Relaxed point defects in Sc2Zr3N4 (P-3m1)

Each is one defect in a periodic cell, named by the atoms that it adds and removes. Nearby atoms may have rearranged, and its site needn't be the most stable one. Unless it was free, the lattice is the bulk crystal's, which may come from another functional.

Ag in place of one Zr atom (AgN36Sc18Zr26), relaxed in r2SCAN:
81
Lattice="-9.6848 0 0 4.8424 -8.3873 0 0 0 13.0963" pbc="T T T"
Zr -3.224 -5.589 0
Zr 0 -5.592 0.014
Zr 3.224 -5.589 0
Zr -8.07 -2.795 0.014
Zr -1.615 -2.795 0.014
Zr 0 -0.004 0
N -3.227 -7.456 1.275
N 0 -7.461 1.286
N 3.227 -7.456 1.275
N -4.842 -4.658 1.275
N -1.617 -4.661 1.287
N 1.617 -4.661 1.287
N -6.452 -1.861 1.286
N -3.233 -1.861 1.286
N 0 -1.861 1.287
Sc -4.842 -6.523 2.644
Sc -1.612 -6.521 2.643
Sc 1.612 -6.521 2.643
Sc -6.46 -3.727 2.643
Sc -3.225 -3.727 2.643
Sc 0 -3.728 2.646
Sc -8.072 -0.935 2.643
Sc -1.613 -0.935 2.643
Sc -4.842 -0.932 2.652
N -1.618 -8.385 3.917
N 1.618 -8.385 3.917
N -3.224 -5.589 3.896
N 0 -5.598 3.899
N 3.224 -5.589 3.896
N -8.065 -2.793 3.899
N -4.842 -2.8 3.917
N -1.62 -2.793 3.899
N 0 -0.005 3.896
Zr -3.224 -7.458 5.17
Zr 0 -7.454 5.225
Zr 3.224 -7.458 5.17
Zr -4.842 -4.655 5.17
Zr -1.607 -4.655 5.203
Zr 1.607 -4.655 5.203
Zr -6.458 -1.864 5.225
Zr -3.227 -1.864 5.225
Zr 0 -1.872 5.203
Ag -4.842 -6.523 7.492
Zr -1.624 -6.486 7.923
Zr 1.624 -6.486 7.923
Zr -6.484 -3.755 7.923
Zr -3.2 -3.755 7.923
Zr 0 -3.728 7.861
Zr -8.108 -0.943 7.923
Zr -4.842 -0.932 7.892
Zr -1.577 -0.943 7.923
N -1.65 -8.367 9.186
N 1.65 -8.367 9.186
N 0 -5.588 9.177
N -4.842 -2.837 9.186
N -1.611 -2.798 9.177
N 1.611 -2.798 9.177
N -3.143 -5.542 9.255
N 3.143 -5.542 9.255
N 0 -0.099 9.255
Sc -3.254 -7.441 10.437
Sc 3.254 -7.441 10.437
Sc -4.842 -4.689 10.437
Sc 0 -7.459 10.461
Sc -1.595 -4.649 10.481
Sc 1.595 -4.649 10.481
Sc -6.454 -1.862 10.461
Sc -3.231 -1.862 10.461
Sc 0 -1.885 10.481
N -4.842 -6.523 11.804
N -1.612 -6.526 11.822
N 1.612 -6.526 11.822
N -6.455 -3.725 11.822
N -3.23 -3.725 11.822
N 0 -3.728 11.829
N -8.068 -0.932 11.822
N -4.842 -0.932 11.813
N -1.617 -0.932 11.822
Zr -4.842 -2.795 13.093
Zr -6.456 0 13.093
Zr -3.229 0 13.093

Ag in place of one N atom (AgN35Sc18Zr27, net moment 1.8 μB), relaxed in r2SCAN:
81
Lattice="-9.6848 0 0 4.8424 -8.3873 0 0 0 13.0963" pbc="T T T"
Zr -4.839 -8.385 0.014
Zr 0.003 -5.59 0.005
N -3.218 -7.449 1.267
N 0.003 -7.45 1.269
N 3.225 -7.45 1.267
N -1.608 -4.66 1.269
N 1.614 -4.66 1.269
N -4.839 -4.648 1.261
N -6.444 -1.867 1.261
N -3.234 -1.867 1.261
N 0.003 -1.87 1.267
Sc -4.839 -6.376 2.529
Sc -7.941 -1.003 2.529
Sc -1.737 -1.003 2.529
Sc -1.609 -6.521 2.638
Sc 1.615 -6.521 2.638
Sc -6.467 -3.733 2.63
Sc -3.212 -3.733 2.629
Sc 0.003 -3.728 2.638
Sc -4.839 -0.915 2.629
N -6.462 -5.564 3.899
N -3.216 -5.564 3.9
N 0.003 -5.59 3.899
N -8.049 -2.815 3.899
N -4.839 -2.794 3.896
N -1.629 -2.815 3.899
N -6.426 -0.003 3.9
N -3.252 -0.003 3.899
Ag -4.841 -8.386 4.159
Zr 0.003 -7.423 5.229
Zr -4.839 -4.663 5.153
Zr -1.585 -4.673 5.229
Zr 1.591 -4.673 5.229
Zr -6.458 -1.86 5.153
Zr -3.221 -1.859 5.153
Zr -2.953 -7.297 5.375
Zr 2.959 -7.297 5.375
Zr 0.003 -2.176 5.375
Zr -4.839 -6.506 7.894
Zr -1.588 -6.508 7.946
Zr 1.594 -6.509 7.945
Zr 0.003 -3.752 7.945
Zr -6.462 -3.731 7.853
Zr -3.217 -3.731 7.854
Zr -8.054 -0.938 7.894
Zr -4.839 -0.92 7.854
Zr -1.625 -0.938 7.894
N -4.839 -8.386 9.204
N -6.446 -5.594 9.206
N -3.233 -5.594 9.206
N 0.003 -5.59 9.249
N -8.067 -2.786 9.206
N -4.84 -2.794 9.171
N -1.611 -2.786 9.206
N -6.461 -0.003 9.206
N -3.218 -0.003 9.206
Sc -4.839 -4.646 10.437
Sc -6.444 -1.868 10.437
Sc -3.235 -1.868 10.437
Sc -3.233 -7.458 10.456
Sc 0.003 -7.466 10.467
Sc 3.239 -7.458 10.457
Sc -1.622 -4.652 10.467
Sc 1.628 -4.652 10.467
Sc 0.003 -1.853 10.457
N -4.839 -6.523 11.812
N -1.608 -6.52 11.809
N 1.615 -6.52 11.809
N -6.453 -3.726 11.795
N -3.226 -3.726 11.795
N 0.003 -3.729 11.809
N -8.068 -0.93 11.812
N -4.839 -0.931 11.795
N -1.61 -0.93 11.812
Zr -1.606 -8.376 13.075
Zr 1.613 -8.376 13.075
Zr -3.215 -5.59 13.075
Zr 3.221 -5.59 13.075
Zr -4.839 -2.794 13.084
Zr -1.605 -2.803 13.075
Zr 1.612 -2.803 13.075

Mn in place of one Sc atom (MnN36Sc17Zr27, net moment 7.5 μB), relaxed in r2SCAN:
81
Lattice="-9.6848 0 0 4.8424 -8.3873 0 0 0 13.0963" pbc="T T T"
Zr -4.842 -8.377 0.02
Zr -6.448 -5.597 0.02
Zr -3.237 -5.597 0.02
Zr 0 -5.593 0.001
Zr -8.069 -2.795 0.001
Zr -1.616 -2.795 0.001
N -3.201 -7.471 1.245
N 3.201 -7.471 1.245
N -4.842 -4.629 1.245
N 0 -7.456 1.272
N -1.617 -4.662 1.28
N 1.617 -4.662 1.28
N -6.456 -1.863 1.272
N -3.229 -1.863 1.272
N 0 -1.86 1.28
Sc -1.624 -6.522 2.644
Sc 1.624 -6.522 2.644
Sc -6.453 -3.737 2.644
Sc -3.231 -3.737 2.644
Sc 0 -3.728 2.646
Sc -8.077 -0.925 2.644
Sc -4.842 -0.932 2.639
Sc -1.608 -0.925 2.644
Mn -4.842 -6.523 2.714
N -1.619 -8.384 3.893
N 1.619 -8.384 3.893
N -3.198 -5.574 3.921
N 0 -5.594 3.899
N 3.198 -5.574 3.921
N -8.069 -2.795 3.899
N -4.842 -2.802 3.893
N -1.616 -2.795 3.899
N 0 -0.035 3.921
Zr 0 -7.458 5.208
Zr -3.238 -7.45 5.188
Zr 3.238 -7.45 5.188
Zr -4.842 -4.671 5.188
Zr -1.609 -4.657 5.215
Zr 1.609 -4.657 5.215
Zr -6.454 -1.862 5.208
Zr -3.231 -1.862 5.208
Zr 0 -1.87 5.215
Zr -4.842 -6.523 7.88
Zr -1.613 -6.523 7.886
Zr 1.613 -6.523 7.886
Zr -6.457 -3.727 7.886
Zr -3.228 -3.727 7.886
Zr 0 -3.728 7.892
Zr -8.07 -0.933 7.886
Zr -4.842 -0.932 7.889
Zr -1.615 -0.933 7.886
N -1.616 -8.386 9.197
N 1.616 -8.386 9.197
N 4.842 -8.386 9.197
N -3.229 -5.592 9.197
N 0 -5.59 9.2
N 3.229 -5.592 9.197
N -4.842 -2.798 9.197
N -1.613 -2.796 9.2
N 1.613 -2.796 9.2
Sc 0 -7.453 10.447
Sc -6.458 -1.865 10.447
Sc -3.227 -1.865 10.447
Sc -3.229 -7.455 10.452
Sc 3.229 -7.455 10.452
Sc -4.842 -4.661 10.452
Sc -1.616 -4.66 10.454
Sc 1.616 -4.66 10.454
Sc 0 -1.862 10.454
N -4.842 -6.523 11.828
N -1.616 -6.522 11.821
N 1.616 -6.522 11.821
N -6.457 -3.73 11.821
N -3.228 -3.73 11.821
N 0 -3.728 11.822
N -8.073 -0.931 11.821
N -4.842 -0.932 11.809
N -1.612 -0.931 11.821
Zr -4.842 -2.791 13.089
Zr -6.453 -0.002 13.089
Zr -3.232 -0.002 13.089

Mn in place of one Zr atom (MnN36Sc18Zr26, net moment 1.3 μB), relaxed in r2SCAN:
81
Lattice="-9.6848 0 0 4.8424 -8.3873 0 0 0 13.0963" pbc="T T T"
Zr 0 -5.592 0.001
Zr -1.615 -2.795 0.001
Zr 1.615 -2.795 0.001
N -3.228 -7.455 1.277
N 0 -7.459 1.28
N 3.228 -7.455 1.277
N -4.842 -4.659 1.277
N -1.616 -4.661 1.28
N 1.616 -4.661 1.28
N -6.454 -1.862 1.28
N -3.231 -1.862 1.28
N 0 -1.862 1.28
Sc -1.617 -6.525 2.647
Sc 1.617 -6.525 2.647
Sc -6.454 -3.73 2.647
Sc -3.231 -3.73 2.647
Sc 0 -3.728 2.637
Sc -8.071 -0.928 2.647
Sc -4.842 -0.932 2.647
Sc -1.614 -0.928 2.647
Sc -4.842 -6.523 2.659
N -4.842 -8.383 3.908
N -1.621 -8.383 3.914
N 1.621 -8.383 3.914
N -6.453 -5.594 3.908
N -3.232 -5.594 3.908
N 0 -5.602 3.896
N -8.061 -2.79 3.896
N -4.842 -2.803 3.914
N -1.623 -2.79 3.896
Zr -3.236 -7.451 5.239
Zr 0 -7.453 5.216
Zr 3.236 -7.451 5.239
Zr -4.842 -4.669 5.239
Zr -1.604 -4.654 5.202
Zr 1.604 -4.654 5.202
Zr -6.458 -1.865 5.216
Zr -3.226 -1.865 5.216
Zr 0 -1.875 5.202
Zr -1.637 -6.506 7.888
Zr 1.637 -6.506 7.888
Zr -6.46 -3.756 7.888
Zr -3.224 -3.756 7.888
Zr 0 -3.728 7.884
Zr -8.097 -0.921 7.888
Zr -4.842 -0.932 7.877
Zr -1.588 -0.921 7.888
Mn -4.842 -6.523 7.96
N -1.634 -8.376 9.185
N 1.634 -8.376 9.185
N -3.229 -5.592 9.191
N 0 -5.592 9.177
N 3.229 -5.592 9.191
N -4.842 -2.819 9.185
N -1.615 -2.795 9.177
N 1.615 -2.795 9.177
N 0 0.001 9.191
Sc 0 -7.456 10.445
Sc -3.241 -7.448 10.442
Sc 3.241 -7.448 10.442
Sc -4.842 -4.674 10.442
Sc -6.456 -1.863 10.445
Sc -3.229 -1.863 10.445
Sc -1.61 -4.657 10.456
Sc 1.61 -4.657 10.456
Sc 0 -1.868 10.456
N -4.842 -6.523 11.812
N -1.616 -6.523 11.811
N 1.616 -6.523 11.811
N -6.456 -3.729 11.811
N -3.229 -3.729 11.811
N 0 -3.728 11.804
N -8.072 -0.93 11.811
N -4.842 -0.932 11.808
N -1.613 -0.93 11.811
Zr -3.226 -5.59 13.095
Zr 3.226 -5.59 13.095
Zr -4.842 -2.794 13.091
Zr -6.455 -0.001 13.091
Zr -3.23 -0.001 13.091
Zr 0 -0.003 13.095

Mn in place of one N atom (MnN35Sc18Zr27), relaxed in r2SCAN:
81
Lattice="-9.6848 0 0 4.8424 -8.3873 0 0 0 13.0963" pbc="T T T"
Zr 0 0 0.02
N -3.233 -7.458 1.292
N 0 -7.451 1.254
N 3.233 -7.458 1.292
N -4.842 -4.672 1.274
N -1.611 -4.662 1.254
N 1.611 -4.662 1.254
N -6.467 -1.858 1.274
N -3.217 -1.858 1.274
N 0 -1.859 1.292
Sc -4.842 -6.479 2.634
Sc -1.603 -6.517 2.593
Sc 1.603 -6.517 2.593
Sc -6.458 -3.728 2.601
Sc -3.227 -3.728 2.601
Sc 0 -3.74 2.593
Sc -8.033 -0.954 2.634
Sc -1.652 -0.954 2.634
Sc -4.842 -0.931 2.601
N -6.46 -5.551 3.871
N -3.224 -5.551 3.871
N 0 -5.592 3.864
N -8.037 -2.82 3.871
N -4.842 -2.796 3.881
N -1.648 -2.82 3.871
N -6.419 -0.017 3.871
N -3.266 -0.017 3.871
Zr -4.842 -4.644 5.149
Zr -6.443 -1.872 5.149
Zr -3.242 -1.872 5.149
Zr 0 -7.449 5.18
Zr -1.608 -4.663 5.18
Zr 1.608 -4.663 5.18
Zr -2.957 -7.299 5.269
Zr 2.957 -7.299 5.269
Zr 0 -2.177 5.269
Mn 0 0 5.263
Zr -4.842 -6.539 7.847
Zr -6.466 -3.733 7.831
Zr -3.219 -3.733 7.831
Zr -8.084 -0.924 7.847
Zr -4.842 -0.921 7.831
Zr -1.601 -0.924 7.847
Zr -1.598 -6.514 7.943
Zr 1.598 -6.514 7.943
Zr 0 -3.746 7.943
N -4.842 -2.796 9.147
N -6.449 -5.597 9.182
N -3.236 -5.597 9.182
N 0 -5.592 9.216
N -8.071 -2.787 9.182
N -1.613 -2.787 9.182
N -6.465 -0.004 9.182
N -3.22 -0.004 9.182
N 0 0 9.17
Sc -3.237 -7.46 10.442
Sc 3.237 -7.46 10.442
Sc -4.842 -4.658 10.418
Sc -6.455 -1.865 10.418
Sc -3.23 -1.865 10.418
Sc 0 -1.854 10.442
Sc 0 -7.475 10.455
Sc -1.631 -4.65 10.455
Sc 1.631 -4.65 10.455
N -4.842 -6.527 11.804
N -1.616 -6.524 11.798
N 1.616 -6.524 11.798
N -6.452 -3.725 11.791
N -3.232 -3.725 11.791
N 0 -3.726 11.798
N -8.074 -0.93 11.804
N -4.842 -0.937 11.791
N -1.611 -0.93 11.804
Zr -6.454 -5.594 13.08
Zr -3.231 -5.594 13.08
Zr 0 -5.592 13.069
Zr -8.071 -2.792 13.08
Zr -4.842 -2.796 13.075
Zr -1.614 -2.792 13.08
Zr -6.46 -0.001 13.08
Zr -3.225 -0.001 13.08

Rh in place of one Sc atom (N36RhSc17Zr27, net moment 0.7 μB), relaxed in r2SCAN:
81
Lattice="-9.6848 0 0 4.8424 -8.3873 0 0 0 13.0963" pbc="T T T"
Zr -4.842 -8.376 0.03
Zr -6.447 -5.597 0.03
Zr -3.238 -5.597 0.03
Zr 0 -5.593 0
Zr -8.069 -2.795 0
Zr -1.616 -2.795 0
N -3.153 -7.499 1.22
N 3.153 -7.499 1.22
N -4.842 -4.573 1.22
N 0 -7.454 1.276
N -1.626 -4.666 1.287
N 1.626 -4.666 1.287
N -6.458 -1.865 1.276
N -3.227 -1.865 1.276
N 0 -1.851 1.287
Rh -4.842 -6.523 2.611
Sc -1.619 -6.524 2.643
Sc 1.619 -6.524 2.643
Sc -6.454 -3.732 2.643
Sc -3.231 -3.732 2.643
Sc 0 -3.728 2.648
Sc -8.073 -0.927 2.643
Sc -4.842 -0.932 2.638
Sc -1.612 -0.927 2.643
N -1.629 -8.379 3.889
N 1.629 -8.379 3.889
N 0 -5.59 3.903
N -4.842 -2.813 3.889
N -1.613 -2.797 3.903
N 1.613 -2.797 3.903
N -3.143 -5.542 3.984
N 3.143 -5.542 3.984
N 0 -0.099 3.984
Zr 0 -7.471 5.222
Zr -3.255 -7.44 5.157
Zr 3.255 -7.44 5.157
Zr -4.842 -4.691 5.157
Zr -1.606 -4.655 5.225
Zr 1.606 -4.655 5.225
Zr -6.443 -1.856 5.222
Zr -3.242 -1.856 5.222
Zr 0 -1.874 5.225
Zr -4.842 -6.523 7.853
Zr -1.612 -6.527 7.887
Zr 1.612 -6.527 7.887
Zr -6.455 -3.724 7.887
Zr -3.23 -3.724 7.887
Zr 0 -3.728 7.898
Zr -8.067 -0.932 7.887
Zr -4.842 -0.932 7.907
Zr -1.618 -0.932 7.887
N -4.842 -8.385 9.191
N -1.62 -8.384 9.199
N 1.62 -8.384 9.199
N -6.455 -5.592 9.191
N -3.23 -5.592 9.191
N 0 -5.588 9.198
N -4.842 -2.802 9.199
N -1.611 -2.797 9.198
N 1.611 -2.797 9.198
Sc -3.23 -7.454 10.449
Sc 3.23 -7.454 10.449
Sc 0 -7.448 10.445
Sc -4.842 -4.662 10.449
Sc -6.463 -1.867 10.445
Sc -3.222 -1.867 10.445
Sc -1.616 -4.661 10.455
Sc 1.616 -4.661 10.455
Sc 0 -1.862 10.455
N -4.842 -6.523 11.841
N -1.62 -6.517 11.82
N 1.62 -6.517 11.82
N -6.459 -3.736 11.82
N -3.226 -3.736 11.82
N 0 -3.728 11.818
N -8.079 -0.93 11.82
N -4.842 -0.932 11.804
N -1.606 -0.93 11.82
Zr -4.842 -2.785 13.08
Zr -6.447 -0.005 13.08
Zr -3.237 -0.005 13.08

Rh in place of one Zr atom (N36RhSc18Zr26), relaxed in r2SCAN:
81
Lattice="-9.6848 0 0 4.8424 -8.3873 0 0 0 13.0963" pbc="T T T"
Zr -3.224 -5.589 -0.001
Zr 0 -5.594 0.012
Zr 3.224 -5.589 -0.001
Zr -8.068 -2.794 0.012
Zr -1.617 -2.794 0.012
Zr 0 -0.005 -0.001
N -3.228 -7.456 1.278
N 0 -7.461 1.282
N 3.228 -7.456 1.278
N -4.842 -4.659 1.278
N -1.618 -4.662 1.283
N 1.618 -4.662 1.283
N -6.452 -1.861 1.282
N -3.233 -1.861 1.282
N 0 -1.86 1.283
Sc -1.62 -6.526 2.648
Sc 1.62 -6.526 2.648
Sc -6.451 -3.731 2.648
Sc -3.234 -3.731 2.648
Sc 0 -3.728 2.63
Sc -8.071 -0.926 2.648
Sc -1.614 -0.926 2.648
Sc -4.842 -6.523 2.667
Sc -4.842 -0.932 2.653
N -4.842 -8.382 3.918
N -1.621 -8.383 3.93
N 1.621 -8.383 3.93
N -6.452 -5.594 3.918
N -3.233 -5.594 3.918
N 0 -5.613 3.897
N -8.052 -2.785 3.897
N -4.842 -2.804 3.93
N -1.633 -2.785 3.897
Zr 0 -7.451 5.221
Zr -3.247 -7.445 5.242
Zr 3.247 -7.445 5.242
Zr -4.842 -4.681 5.242
Zr -1.59 -4.646 5.19
Zr 1.59 -4.646 5.19
Zr -6.46 -1.866 5.221
Zr -3.224 -1.866 5.221
Zr 0 -1.891 5.19
Rh -4.842 -6.523 7.857
Zr -1.642 -6.497 7.893
Zr 1.642 -6.497 7.893
Zr -6.466 -3.765 7.893
Zr -3.219 -3.765 7.893
Zr 0 -3.728 7.866
Zr -8.108 -0.921 7.893
Zr -4.842 -0.932 7.877
Zr -1.577 -0.921 7.893
N -1.643 -8.37 9.179
N 1.643 -8.37 9.179
N -3.177 -5.562 9.21
N 0 -5.589 9.169
N 3.177 -5.562 9.21
N -4.842 -2.829 9.179
N -1.612 -2.797 9.169
N 1.612 -2.797 9.169
N 0 -0.059 9.21
Sc 0 -7.458 10.446
Sc -3.253 -7.441 10.423
Sc 3.253 -7.441 10.423
Sc -4.842 -4.688 10.423
Sc -6.454 -1.863 10.446
Sc -3.231 -1.863 10.446
Sc -1.606 -4.655 10.46
Sc 1.606 -4.655 10.46
Sc 0 -1.874 10.46
N -4.842 -6.523 11.799
N -1.615 -6.525 11.811
N 1.615 -6.525 11.811
N -6.455 -3.727 11.811
N -3.23 -3.727 11.811
N 0 -3.728 11.807
N -8.069 -0.931 11.811
N -4.842 -0.932 11.803
N -1.615 -0.931 11.811
Zr -4.842 -2.796 13.088
Zr -6.456 0 13.088
Zr -3.228 0 13.088

Rh in place of one N atom (N35RhSc18Zr27), relaxed in r2SCAN:
81
Lattice="-9.6848 0 0 4.8424 -8.3873 0 0 0 13.0963" pbc="T T T"
Zr 0 0 0.016
N -3.236 -7.46 1.29
N 0 -7.454 1.251
N 3.236 -7.46 1.29
N -4.842 -4.676 1.274
N -1.613 -4.66 1.251
N 1.613 -4.66 1.251
N -6.471 -1.855 1.274
N -3.214 -1.855 1.274
N 0 -1.855 1.29
Sc -4.842 -6.469 2.624
Sc -1.596 -6.513 2.577
Sc 1.596 -6.513 2.577
Sc -6.457 -3.728 2.603
Sc -3.228 -3.728 2.603
Sc 0 -3.749 2.577
Sc -8.023 -0.959 2.624
Sc -1.661 -0.959 2.624
Sc -4.842 -0.931 2.603
N -6.464 -5.555 3.867
N -3.221 -5.555 3.867
N 0 -5.592 3.858
N -8.043 -2.82 3.867
N -4.842 -2.796 3.879
N -1.642 -2.82 3.867
N -6.421 -0.012 3.867
N -3.263 -0.012 3.867
Zr 0 -7.444 5.177
Zr -1.605 -4.665 5.177
Zr 1.605 -4.665 5.177
Zr -4.842 -4.636 5.15
Zr -6.436 -1.876 5.15
Zr -3.248 -1.876 5.15
Rh 0 0 5.228
Zr -2.854 -7.24 5.261
Zr 2.854 -7.24 5.261
Zr 0 -2.295 5.261
Zr -6.463 -3.731 7.831
Zr -3.222 -3.731 7.831
Zr -4.842 -0.924 7.831
Zr -4.842 -6.53 7.856
Zr -8.076 -0.929 7.856
Zr -1.609 -0.929 7.856
Zr -1.602 -6.516 7.974
Zr 1.602 -6.516 7.974
Zr 0 -3.742 7.974
N -4.842 -2.796 9.143
N -6.442 -5.596 9.188
N -3.243 -5.596 9.188
N 0 -5.592 9.224
N -8.067 -2.781 9.188
N -1.617 -2.781 9.188
N -6.468 -0.01 9.188
N -3.217 -0.01 9.188
N 0 0 9.164
Sc -3.239 -7.462 10.45
Sc 3.239 -7.462 10.45
Sc -4.842 -4.656 10.422
Sc -6.453 -1.866 10.422
Sc -3.231 -1.866 10.422
Sc 0 -1.851 10.45
Sc 0 -7.479 10.461
Sc -1.634 -4.648 10.461
Sc 1.634 -4.648 10.461
N -4.842 -6.528 11.805
N -1.618 -6.526 11.798
N 1.618 -6.526 11.798
N -6.451 -3.724 11.792
N -3.234 -3.724 11.792
N 0 -3.723 11.798
N -8.075 -0.93 11.805
N -4.842 -0.938 11.792
N -1.61 -0.93 11.805
Zr -6.455 -5.592 13.078
Zr -3.23 -5.592 13.078
Zr 0 -5.592 13.061
Zr -8.07 -2.794 13.078
Zr -4.842 -2.796 13.082
Zr -1.615 -2.794 13.078
Zr -6.458 -0.002 13.078
Zr -3.227 -0.002 13.078

Cr in place of one Sc atom (CrN36Sc17Zr27, net moment 5.8 μB), relaxed in r2SCAN:
81
Lattice="-9.6848 0 0 4.8424 -8.3873 0 0 0 13.0963" pbc="T T T"
Zr -4.842 -8.382 0.014
Zr -6.452 -5.594 0.014
Zr -3.232 -5.594 0.014
Zr 0 -5.592 0.005
Zr -4.842 -2.792 0.005
Zr -1.615 -2.795 0.005
Zr 1.615 -2.795 0.005
Zr -6.453 -0.002 0.005
Zr -3.232 -0.002 0.005
N 0 -7.455 1.279
N -3.257 -7.439 1.307
N 3.257 -7.439 1.307
N -4.842 -4.693 1.307
N -1.619 -4.662 1.282
N 1.619 -4.662 1.282
N -6.456 -1.864 1.279
N -3.228 -1.864 1.279
N 0 -1.859 1.282
Cr -4.842 -6.523 2.634
Sc -1.625 -6.525 2.643
Sc 1.625 -6.525 2.643
Sc -6.45 -3.736 2.643
Sc -3.235 -3.736 2.643
Sc 0 -3.728 2.647
Sc -8.075 -0.922 2.643
Sc -4.842 -0.932 2.646
Sc -1.61 -0.922 2.643
N -1.62 -8.384 3.892
N 1.62 -8.384 3.892
N -4.842 -8.332 3.86
N -6.409 -5.619 3.86
N -3.276 -5.619 3.86
N 0 -5.592 3.897
N -4.842 -2.803 3.892
N -1.615 -2.795 3.897
N 1.615 -2.795 3.897
Zr -3.234 -7.452 5.185
Zr 0 -7.456 5.207
Zr 3.234 -7.452 5.185
Zr -4.842 -4.666 5.185
Zr -1.613 -4.659 5.209
Zr 1.613 -4.659 5.209
Zr -6.456 -1.864 5.207
Zr -3.228 -1.864 5.207
Zr 0 -1.866 5.209
Zr -4.842 -6.523 7.873
Zr -1.614 -6.525 7.883
Zr 1.614 -6.525 7.883
Zr -6.455 -3.726 7.883
Zr -3.229 -3.726 7.883
Zr 0 -3.728 7.876
Zr -8.069 -0.932 7.883
Zr -4.842 -0.932 7.891
Zr -1.616 -0.932 7.883
N -3.228 -5.591 9.196
N 0 -5.591 9.199
N 3.228 -5.591 9.196
N -4.842 -2.797 9.199
N -1.613 -2.796 9.199
N 1.613 -2.796 9.199
N -6.457 0 9.199
N -3.227 0 9.199
N 0 0 9.196
Sc -3.229 -7.455 10.454
Sc 0 -7.453 10.455
Sc 3.229 -7.455 10.454
Sc -4.842 -4.661 10.454
Sc -1.614 -4.66 10.453
Sc 1.614 -4.66 10.453
Sc -6.458 -1.865 10.455
Sc -3.227 -1.865 10.455
Sc 0 -1.863 10.453
N -4.842 -6.523 11.829
N -1.618 -6.525 11.827
N 1.618 -6.525 11.827
N -6.453 -3.73 11.827
N -3.232 -3.73 11.827
N 0 -3.728 11.821
N -8.071 -0.928 11.827
N -4.842 -0.932 11.832
N -1.613 -0.928 11.827

Cr in place of one Zr atom (CrN36Sc18Zr26, net moment 2.9 μB), relaxed in r2SCAN:
81
Lattice="-9.6848 0 0 4.8424 -8.3873 0 0 0 13.0963" pbc="T T T"
Zr -3.226 -5.59 -0.001
Zr 0 -5.592 0.001
Zr 3.226 -5.59 -0.001
Zr -1.615 -2.795 0.001
Zr 1.615 -2.795 0.001
Zr 0 -0.003 -0.001
N -3.228 -7.456 1.278
N 0 -7.459 1.279
N 3.228 -7.456 1.278
N -4.842 -4.659 1.278
N -1.616 -4.661 1.279
N 1.616 -4.661 1.279
N -6.454 -1.862 1.279
N -3.231 -1.862 1.279
N 0 -1.862 1.279
Sc -1.618 -6.526 2.647
Sc 1.618 -6.526 2.647
Sc -6.452 -3.73 2.647
Sc -3.232 -3.73 2.647
Sc 0 -3.728 2.632
Sc -8.071 -0.927 2.647
Sc -4.842 -0.932 2.649
Sc -1.614 -0.927 2.647
Sc -4.842 -6.523 2.661
N -4.842 -8.385 3.907
N -1.62 -8.384 3.916
N 1.62 -8.384 3.916
N -6.455 -5.593 3.907
N -3.23 -5.593 3.907
N 0 -5.605 3.892
N -8.059 -2.789 3.892
N -4.842 -2.802 3.916
N -1.625 -2.789 3.892
Zr 0 -7.455 5.219
Zr -3.241 -7.448 5.245
Zr 3.241 -7.448 5.245
Zr -4.842 -4.674 5.245
Zr -1.599 -4.651 5.195
Zr 1.599 -4.651 5.195
Zr -6.457 -1.864 5.219
Zr -3.228 -1.864 5.219
Zr 0 -1.882 5.195
Zr -1.643 -6.51 7.883
Zr 1.643 -6.51 7.883
Zr -6.454 -3.759 7.883
Zr -3.231 -3.759 7.883
Zr 0 -3.728 7.878
Zr -8.097 -0.914 7.883
Zr -4.842 -0.932 7.877
Zr -1.588 -0.914 7.883
Cr -4.842 -6.523 8.001
N -4.842 -8.382 9.195
N -1.63 -8.378 9.187
N 1.63 -8.378 9.187
N -6.452 -5.594 9.195
N -3.233 -5.594 9.195
N 0 -5.593 9.177
N -8.07 -2.795 9.177
N -4.842 -2.814 9.187
N -1.615 -2.795 9.177
Sc 0 -7.455 10.443
Sc -3.241 -7.448 10.44
Sc 3.241 -7.448 10.44
Sc -4.842 -4.674 10.44
Sc -6.457 -1.864 10.443
Sc -3.228 -1.864 10.443
Sc -1.614 -4.659 10.451
Sc 1.614 -4.659 10.451
Sc 0 -1.864 10.451
N -4.842 -6.523 11.814
N -1.615 -6.523 11.812
N 1.615 -6.523 11.812
N -6.456 -3.729 11.812
N -3.229 -3.729 11.812
N 0 -3.728 11.805
N -8.071 -0.931 11.812
N -4.842 -0.932 11.809
N -1.614 -0.931 11.812
Zr -4.842 -2.794 13.09
Zr -6.455 -0.001 13.09
Zr -3.229 -0.001 13.09
